Relaxed point defects in Nb3GaSi5 (Cmcm)

Each is one defect in a periodic cell, named by the atoms that it adds and removes. Nearby atoms may have rearranged, and its site needn't be the most stable one. Unless it was free, the lattice is the bulk crystal's, which may come from another functional.

One Nb vacancy (Ga10Nb29Si50), relaxed in r2SCAN:
89
Lattice="0 0 10.8587 -8.8812 -7.0398 0 17.7624 0 0" pbc="T T T"
Si -3.543 -6.296 0.93
Si 0 -6.278 0.924
Si 3.543 -6.296 0.93
Si 8.881 -3.584 0.851
Si -1.781 -3.52 0.89
Si 1.781 -3.52 0.89
Si 5.336 -3.546 0.907
Si 12.426 -3.546 0.907
Nb 3.569 -1.499 0.865
Nb 7.116 -1.521 0.853
Nb 10.646 -1.521 0.853
Nb 14.193 -1.499 0.865
Nb 0 -1.439 0.863
Si -7.23 -6.143 0.989
Si 7.23 -6.143 0.989
Nb -5.342 -5.613 2.715
Nb -1.78 -5.593 2.715
Nb 1.78 -5.593 2.715
Nb 5.342 -5.613 2.715
Ga 7.235 -3.656 2.715
Ga 10.528 -3.656 2.715
Ga -3.56 -3.513 2.715
Ga 0 -3.494 2.715
Ga 3.56 -3.513 2.715
Si 5.348 -0.892 2.715
Si 12.414 -0.892 2.715
Si 8.881 -0.846 2.715
Si 1.77 -0.747 2.715
Si 15.993 -0.747 2.715
Si -7.23 -6.143 4.44
Si 7.23 -6.143 4.44
Si -3.543 -6.296 4.5
Si 0 -6.278 4.505
Si 3.543 -6.296 4.5
Si -1.781 -3.52 4.539
Si 1.781 -3.52 4.539
Si 5.336 -3.546 4.523
Si 12.426 -3.546 4.523
Si 8.881 -3.584 4.579
Nb 3.569 -1.499 4.565
Nb 7.116 -1.521 4.576
Nb 10.646 -1.521 4.576
Nb 14.193 -1.499 4.565
Nb 0 -1.439 4.566
Nb -5.327 -5.582 6.278
Nb -1.779 -5.555 6.283
Nb 1.779 -5.555 6.283
Nb 5.327 -5.582 6.278
Nb 8.881 -5.565 6.346
Si -3.56 -3.524 6.3
Si 0 -3.489 6.302
Si 3.56 -3.524 6.3
Si 7.093 -3.53 6.328
Si 10.67 -3.53 6.328
Si 1.791 -0.745 6.315
Si 15.972 -0.745 6.315
Si 5.338 -0.796 6.351
Si 8.881 -0.793 6.353
Si 12.425 -0.796 6.351
Si -7.068 -6.244 8.144
Si -3.552 -6.216 8.144
Si 0 -6.208 8.144
Si 3.552 -6.216 8.144
Si 7.068 -6.244 8.144
Ga -1.778 -3.514 8.144
Ga 1.778 -3.514 8.144
Ga 5.319 -3.537 8.144
Ga 8.881 -3.506 8.144
Ga 12.444 -3.537 8.144
Nb 7.103 -1.452 8.144
Nb 10.66 -1.452 8.144
Nb 0 -1.423 8.144
Nb 3.557 -1.434 8.144
Nb 14.206 -1.434 8.144
Nb 8.881 -5.565 9.942
Si 5.338 -0.796 9.937
Si 8.881 -0.793 9.935
Si 12.425 -0.796 9.937
Nb -5.327 -5.582 10.01
Nb -1.779 -5.555 10.005
Nb 1.779 -5.555 10.005
Nb 5.327 -5.582 10.01
Si -3.56 -3.524 9.988
Si 0 -3.489 9.986
Si 3.56 -3.524 9.988
Si 7.093 -3.53 9.96
Si 10.67 -3.53 9.96
Si 1.791 -0.745 9.973
Si 15.972 -0.745 9.973

One Ga vacancy (Ga9Nb30Si50), relaxed in r2SCAN:
89
Lattice="0 0 10.8587 -8.8812 -7.0398 0 17.7624 0 0" pbc="T T T"
Nb 0 -1.448 0.844
Si -7.1 -6.293 0.948
Si -3.561 -6.256 0.917
Si 3.561 -6.256 0.917
Si 7.1 -6.293 0.948
Si 0 -6.182 0.948
Si 5.329 -3.516 0.887
Si 8.881 -3.522 0.876
Si 12.433 -3.516 0.887
Nb 3.557 -1.466 0.863
Nb 7.113 -1.487 0.85
Nb 10.65 -1.487 0.85
Nb 14.205 -1.466 0.863
Si -1.681 -3.531 0.986
Si 1.681 -3.531 0.986
Nb -5.326 -5.575 2.715
Nb -1.805 -5.622 2.715
Nb 1.805 -5.622 2.715
Nb 5.326 -5.575 2.715
Nb 8.881 -5.609 2.715
Ga -3.544 -3.508 2.715
Ga 3.544 -3.508 2.715
Ga 7.113 -3.517 2.715
Ga 10.65 -3.517 2.715
Si 1.74 -0.938 2.715
Si 16.023 -0.938 2.715
Si 5.36 -0.797 2.715
Si 8.881 -0.791 2.715
Si 12.402 -0.797 2.715
Si -1.681 -3.531 4.444
Si 1.681 -3.531 4.444
Si -7.1 -6.293 4.481
Si -3.561 -6.256 4.512
Si 3.561 -6.256 4.512
Si 7.1 -6.293 4.481
Si 0 -6.182 4.481
Si 5.329 -3.516 4.543
Si 12.433 -3.516 4.543
Si 8.881 -3.522 4.553
Nb 3.557 -1.466 4.566
Nb 7.113 -1.487 4.579
Nb 10.65 -1.487 4.579
Nb 14.205 -1.466 4.566
Nb 0 -1.448 4.586
Nb -5.329 -5.557 6.284
Nb -1.775 -5.563 6.286
Nb 1.775 -5.563 6.286
Nb 5.329 -5.557 6.284
Nb 8.881 -5.574 6.268
Si -3.507 -3.515 6.265
Si 0 -3.517 6.3
Si 3.507 -3.515 6.265
Si 7.099 -3.52 6.318
Si 10.663 -3.52 6.318
Si 8.881 -0.755 6.337
Si 1.782 -0.776 6.356
Si 5.331 -0.778 6.353
Si 12.432 -0.778 6.353
Si 15.981 -0.776 6.356
Si -7.107 -6.204 8.144
Si -3.553 -6.209 8.144
Si 0 -6.213 8.144
Si 3.553 -6.209 8.144
Si 7.107 -6.204 8.144
Ga -1.779 -3.534 8.144
Ga 1.779 -3.534 8.144
Ga 5.296 -3.523 8.144
Ga 8.881 -3.53 8.144
Ga 12.466 -3.523 8.144
Nb 0 -1.464 8.144
Nb 3.546 -1.442 8.144
Nb 7.108 -1.447 8.144
Nb 10.654 -1.447 8.144
Nb 14.217 -1.442 8.144
Si 1.782 -0.776 9.932
Si 5.331 -0.778 9.935
Si 12.432 -0.778 9.935
Si 15.981 -0.776 9.932
Nb -5.329 -5.557 10.004
Nb -1.775 -5.563 10.003
Nb 1.775 -5.563 10.003
Nb 5.329 -5.557 10.004
Nb 8.881 -5.574 10.02
Si -3.507 -3.515 10.023
Si 0 -3.517 9.988
Si 3.507 -3.515 10.023
Si 7.099 -3.52 9.97
Si 10.663 -3.52 9.97
Si 8.881 -0.755 9.951

One Si vacancy (Ga10Nb30Si49), relaxed in r2SCAN:
89
Lattice="0 0 10.8587 -8.8812 -7.0398 0 17.7624 0 0" pbc="T T T"
Nb 7.066 -1.455 0.799
Nb 10.696 -1.455 0.799
Si -3.559 -6.266 0.923
Si 3.559 -6.266 0.923
Si -7.11 -6.245 0.926
Si 7.11 -6.245 0.926
Si -1.769 -3.533 0.892
Si 1.769 -3.533 0.892
Si 5.327 -3.515 0.886
Si 8.881 -3.465 0.899
Si 12.435 -3.515 0.886
Nb 0 -1.474 0.856
Nb 3.547 -1.47 0.862
Nb 14.215 -1.47 0.862
Si 0 -6.544 1.137
Nb -5.34 -5.584 2.715
Nb -1.806 -5.577 2.715
Nb 1.806 -5.577 2.715
Nb 5.34 -5.584 2.715
Nb 8.881 -5.577 2.715
Ga -3.552 -3.512 2.715
Ga 0 -3.528 2.715
Ga 3.552 -3.512 2.715
Ga 7.122 -3.44 2.715
Ga 10.641 -3.44 2.715
Si 1.774 -0.823 2.715
Si 5.385 -0.842 2.715
Si 12.377 -0.842 2.715
Si 15.988 -0.823 2.715
Si 0 -6.544 4.292
Si -3.559 -6.266 4.507
Si 3.559 -6.266 4.507
Si -7.11 -6.245 4.503
Si 7.11 -6.245 4.503
Si -1.769 -3.533 4.537
Si 1.769 -3.533 4.537
Si 5.327 -3.515 4.543
Si 8.881 -3.465 4.531
Si 12.435 -3.515 4.543
Nb 0 -1.474 4.573
Nb 3.547 -1.47 4.567
Nb 7.066 -1.455 4.631
Nb 10.696 -1.455 4.631
Nb 14.215 -1.47 4.567
Nb -5.332 -5.554 6.294
Nb -1.764 -5.583 6.264
Nb 1.764 -5.583 6.264
Nb 5.332 -5.554 6.294
Nb 8.881 -5.543 6.284
Si -3.544 -3.522 6.309
Si 0 -3.539 6.299
Si 3.544 -3.522 6.309
Si 7.105 -3.504 6.311
Si 10.657 -3.504 6.311
Si 1.77 -0.774 6.349
Si 15.993 -0.774 6.349
Si 8.881 -0.745 6.339
Si 5.323 -0.794 6.363
Si 12.439 -0.794 6.363
Si -7.11 -6.209 8.144
Si -3.527 -6.191 8.144
Si 0 -6.2 8.144
Si 3.527 -6.191 8.144
Si 7.11 -6.209 8.144
Ga -1.773 -3.547 8.144
Ga 1.773 -3.547 8.144
Ga 5.331 -3.513 8.144
Ga 8.881 -3.507 8.144
Ga 12.431 -3.513 8.144
Nb 0 -1.461 8.144
Nb 3.537 -1.452 8.144
Nb 14.225 -1.452 8.144
Nb 7.111 -1.416 8.144
Nb 10.651 -1.416 8.144
Si 1.77 -0.774 9.94
Si 5.323 -0.794 9.925
Si 12.439 -0.794 9.925
Si 15.993 -0.774 9.94
Si 8.881 -0.745 9.949
Nb -5.332 -5.554 9.994
Nb -1.764 -5.583 10.024
Nb 1.764 -5.583 10.024
Nb 5.332 -5.554 9.994
Nb 8.881 -5.543 10.004
Si -3.544 -3.522 9.979
Si 0 -3.539 9.99
Si 3.544 -3.522 9.979
Si 7.105 -3.504 9.978
Si 10.657 -3.504 9.978
